Relaxed structures from a DFT study of interstitial H in amorphous In-Ga-Zn oxide (In:Ga:Zn = 3:2:1)

They can include metastable forms and reference structures, such as a clean host or a free molecule. Learned potentials proposed many of the starting structures, and made any amorphous part.

A periodic cell (Ga24HIn36O102Zn12, charge -1), relaxed in r2SCAN:
175
Lattice="13.0886 0 0 0 13.0886 0 0 0 13.0886" pbc="T T T"
O 2.861 0.667 0.044
O 5.141 2.954 0.12
O 3.038 10.834 0.231
Ga 7.559 8.294 0.34
O 3.709 5.383 0.421
O 10.624 0.367 0.471
O 3.235 8.17 0.631
O 0.128 1.29 0.803
O 10.632 8.453 0.756
In 12.527 7.445 0.917
O 7.957 4.691 1.121
O 11.632 5.428 1.112
In 7.152 11.541 1.085
O 5.473 10.337 1.18
Ga 1.871 1.524 1.333
Ga 8.413 2.867 1.335
O 10.23 3.099 1.345
H 12.012 11.306 1.332
Zn 4.688 6.886 1.382
O 0.473 9.29 1.42
O 5.681 0.129 1.479
In 3.759 12.252 1.561
In 0.788 4.705 1.734
Zn 11.608 1.857 1.76
In 4.297 3.876 1.785
O 11.229 10.978 1.822
O 2.23 3.24 1.924
O 7.69 7.694 2.089
Zn 2.179 8.438 2.28
Zn 10.189 12.608 2.328
O 5.576 5.465 2.372
O 1.155 6.624 2.388
Ga 7.396 5.826 2.579
O 8.469 11.825 2.633
O 2.628 0.562 2.697
In 9.791 7.988 2.662
In 10.609 4.48 2.817
O 7.783 2.246 2.94
O 12.518 3.606 2.975
Zn 5.051 9.604 2.977
Zn 6.075 1.296 3.08
O 9.366 6.015 3.19
O 11.858 7.707 3.16
O 4.07 7.951 3.178
O 11.406 0.677 3.273
In 12.508 9.85 3.298
O 3.833 11.127 3.356
O 4.662 2.666 3.576
O 0.547 11.672 3.74
O 1.332 9.032 3.987
Ga 12.888 0.165 4.163
O 6.382 10.364 4.204
O 7.213 5.349 4.407
In 0.575 7.023 4.406
Ga 7.797 11.977 4.376
O 6.167 12.95 4.359
In 3.011 1.562 4.527
O 0.857 1.668 4.623
Ga 0.114 3.372 4.651
O 9.801 3.616 4.652
O 8.96 8.231 4.704
Ga 8.519 2.211 4.773
In 2.222 10.82 4.764
O 8.948 0.36 4.883
In 5.686 4.075 4.943
O 1.053 4.923 4.873
O 3.957 5.28 4.882
Ga 3.966 7.189 4.855
Ga 4.95 11.659 4.988
In 8.865 6.144 5.327
O 3.315 12.778 5.438
O 6.795 2.397 5.513
In 7.128 8.948 5.509
In 10.475 9.713 5.504
O 8.545 10.862 5.737
O 2.381 7.217 5.838
O 5.523 7.516 5.766
O 4.017 10.233 5.86
O 12.328 0.038 5.959
Ga 2.559 4.774 5.969
O 2.684 2.882 6.237
O 12.274 3.209 6.225
O 12.747 7.551 6.187
In 10.282 0.164 6.485
O 10.476 5.557 6.45
Zn 5.998 1.026 6.596
Ga 10.525 3.697 6.582
O 1.047 10.501 6.564
O 9.412 2.22 6.719
O 5.944 12.166 6.85
O 11.083 11.105 7.006
O 5.791 4.614 7.054
O 7.82 6.902 7.059
In 0.204 1.634 7.166
Ga 6.042 6.445 7.202
In 1.265 8.539 7.214
Ga 12.876 11.676 7.207
Ga 11.456 6.901 7.334
O 10.289 8.368 7.404
Zn 3.054 12.591 7.369
O 6.758 9.473 7.517
Zn 4.984 10.279 7.519
In 7.776 11.402 7.739
O 4.18 1.088 7.806
O 2.44 5.029 7.803
O 1.166 12.94 7.81
O 9.121 12.978 8.207
O 11.598 1.093 8.327
O 6.635 1.745 8.449
In 2.966 2.68 8.573
Ga 6.143 3.589 8.586
Zn 0.59 4.865 8.57
In 8.299 8.265 8.616
In 8.722 2.01 8.736
O 10.459 3.719 8.727
O 12.186 5.998 8.736
O 0.767 2.937 8.78
O 5.316 6.931 8.799
O 2.729 8.504 8.759
O 12.899 8.655 8.803
O 3.867 11.321 8.762
In 11.128 9.746 8.899
O 9.073 10.247 9.049
In 3.267 6.457 9.088
O 12.357 11.513 9.149
O 7.845 3.973 9.195
In 5.28 0.049 9.289
O 4.576 3.743 9.531
O 6.761 11.781 9.571
Ga 9.369 4.88 9.694
O 9.373 6.715 9.704
In 10.69 12.722 9.721
Ga 3.162 9.971 9.881
O 2.437 0.931 9.979
In 11.749 2.463 9.953
In 0.96 12.574 9.969
O 1.422 5.841 10.218
In 12.938 7.285 10.353
O 9.808 1.447 10.485
O 7.394 8.699 10.504
O 1.744 10.8 10.71
In 5.763 7.47 10.886
O 12.502 0.601 10.967
O 10.781 9.041 10.973
In 7.918 10.769 10.956
O 4.933 0.984 11.1
O 3.927 6.392 11.055
O 4.375 9.311 11.111
Zn 1.092 4.18 11.438
Ga 9.931 7.453 11.353
O 9.834 11.742 11.392
Ga 3.195 1.483 11.543
O 2.748 3.272 11.496
O 12.308 3.646 11.531
O 6.458 5.414 11.49
O 9.54 4.584 11.602
In 4.596 4.387 11.7
O 11.511 6.55 11.742
O 0.784 8.132 12.076
Zn 9.157 0.565 12.218
O 7.37 12.493 12.341
Ga 7.982 5.24 12.442
In 2.391 6.72 12.437
Ga 11.253 4.841 12.456
O 8.589 7.022 12.537
Ga 12.28 0.142 12.742
In 1.178 10.149 12.682
O 12.565 11.397 12.68
In 6.126 1.158 12.755
In 10.621 10.279 12.766
O 7.993 2.017 12.9
O 0.835 5.438 12.92
O 5.791 7.966 13.021
Ga 4.369 9.495 12.979
O 8.285 9.968 13.065

A periodic cell (Ga24HIn36O102Zn12, charge -1), relaxed in HSE06:
175
Lattice="13.0886 0 0 0 13.0886 0 0 0 13.0886" pbc="T T T"
O 2.855 0.671 0.05
O 5.153 2.96 0.109
Ga 7.569 8.289 0.334
O 3.014 10.823 0.257
O 3.717 5.383 0.412
O 10.617 0.346 0.484
O 3.239 8.161 0.628
O 0.122 1.264 0.819
O 10.627 8.445 0.767
In 12.514 7.454 0.977
O 7.979 4.693 1.12
O 11.633 5.437 1.101
In 7.137 11.539 1.071
O 5.469 10.338 1.17
Ga 1.865 1.532 1.331
Ga 8.417 2.868 1.339
H 11.993 11.255 1.307
O 10.231 3.084 1.387
Zn 4.698 6.885 1.373
O 0.467 9.278 1.408
O 5.659 0.122 1.46
In 3.737 12.262 1.556
In 0.798 4.713 1.731
Zn 11.597 1.827 1.771
In 4.307 3.878 1.765
O 11.227 10.95 1.831
O 2.233 3.251 1.896
O 7.722 7.672 2.074
O 5.592 5.46 2.347
Zn 2.179 8.439 2.272
Zn 10.194 12.575 2.337
O 1.142 6.62 2.406
Ga 7.405 5.816 2.577
O 8.442 11.831 2.618
O 2.63 0.581 2.696
In 9.797 7.974 2.675
In 10.622 4.481 2.82
O 7.767 2.25 2.932
O 12.536 3.652 3.001
Zn 5.04 9.634 2.974
Zn 6.06 1.296 3.063
O 9.389 6.007 3.218
O 11.859 7.72 3.163
O 4.082 7.969 3.175
O 11.415 0.652 3.286
In 12.506 9.859 3.309
O 3.819 11.149 3.354
O 4.665 2.687 3.558
O 0.533 11.683 3.802
O 1.322 9.057 3.965
Ga 12.89 0.187 4.204
O 6.378 10.376 4.208
O 6.153 12.955 4.348
O 7.226 5.333 4.401
In 0.615 7.038 4.423
Ga 7.773 11.972 4.361
In 3.025 1.567 4.523
O 0.875 1.684 4.649
O 9.81 3.573 4.633
Ga 8.501 2.202 4.747
Ga 0.141 3.389 4.669
O 8.933 8.236 4.704
In 2.219 10.82 4.77
O 8.927 0.358 4.866
In 5.687 4.078 4.949
O 1.094 4.927 4.898
O 3.997 5.327 4.89
Ga 3.982 7.228 4.858
Ga 4.934 11.68 4.984
In 8.841 6.173 5.339
O 3.315 12.794 5.445
O 6.794 2.402 5.513
In 7.123 8.973 5.507
In 10.472 9.713 5.495
O 8.552 10.879 5.728
O 2.389 7.305 5.805
O 5.542 7.537 5.771
O 4.013 10.258 5.855
O 12.294 0.075 5.996
Ga 2.618 4.765 5.96
O 2.848 2.908 6.202
O 12.28 3.218 6.229
O 12.765 7.526 6.189
O 10.445 5.541 6.442
In 10.243 0.125 6.451
Ga 10.516 3.681 6.512
Zn 6.005 1.024 6.607
O 1.041 10.502 6.571
O 9.435 2.198 6.721
O 5.968 12.16 6.839
O 11.083 11.103 6.989
O 5.816 4.625 7.056
O 7.817 6.901 7.077
In 0.139 1.637 7.232
Ga 6.038 6.457 7.209
In 1.252 8.547 7.22
Ga 12.866 11.677 7.208
Ga 11.455 6.879 7.315
O 10.304 8.358 7.393
Zn 3.038 12.588 7.38
O 6.773 9.482 7.505
Zn 4.995 10.303 7.509
In 7.784 11.398 7.736
O 4.194 1.052 7.835
O 2.463 5.113 7.761
O 1.142 12.94 7.817
O 9.135 12.971 8.193
O 11.6 1.122 8.422
O 6.648 1.742 8.443
Zn 0.626 4.867 8.527
In 3.001 2.65 8.55
Ga 6.147 3.585 8.581
In 8.296 8.268 8.613
In 8.729 2.015 8.719
O 0.884 2.95 8.698
O 12.212 5.993 8.706
O 10.436 3.704 8.768
O 5.306 6.941 8.801
O 2.703 8.514 8.77
O 12.894 8.655 8.812
O 3.877 11.314 8.771
In 11.127 9.732 8.89
O 9.078 10.236 9.032
In 3.263 6.484 9.09
O 12.33 11.513 9.144
O 7.834 3.957 9.216
In 5.294 0.035 9.305
O 4.579 3.712 9.521
O 6.781 11.782 9.565
Ga 9.349 4.877 9.698
O 9.356 6.71 9.693
In 10.67 12.707 9.725
Ga 3.147 9.981 9.889
O 2.414 0.918 9.995
In 11.642 2.45 10.045
In 0.93 12.583 9.972
O 1.428 5.826 10.204
In 12.963 7.266 10.335
O 9.758 1.416 10.492
O 7.368 8.707 10.479
O 1.734 10.823 10.715
In 5.755 7.471 10.891
In 7.918 10.757 10.948
O 12.476 0.579 11
O 3.923 6.389 11.05
O 10.745 9.046 10.965
O 4.927 0.953 11.11
O 4.354 9.314 11.121
Ga 9.932 7.443 11.329
Zn 1.111 4.181 11.429
O 9.823 11.723 11.39
Ga 3.19 1.47 11.541
O 2.764 3.261 11.513
O 12.315 3.648 11.536
O 6.452 5.418 11.503
O 9.546 4.599 11.611
In 4.593 4.386 11.694
O 11.519 6.557 11.699
O 0.813 8.129 12.044
Zn 9.139 0.534 12.236
O 7.356 12.481 12.339
Ga 11.275 4.873 12.44
Ga 7.983 5.251 12.445
In 2.394 6.72 12.438
O 8.588 7.029 12.512
In 1.169 10.133 12.671
O 12.546 11.364 12.706
Ga 12.272 0.108 12.768
In 6.12 1.157 12.755
In 10.604 10.251 12.756
O 7.985 1.991 12.928
O 0.849 5.432 12.922
O 5.801 7.973 13.014
Ga 4.355 9.497 12.982
O 8.279 9.965 13.057
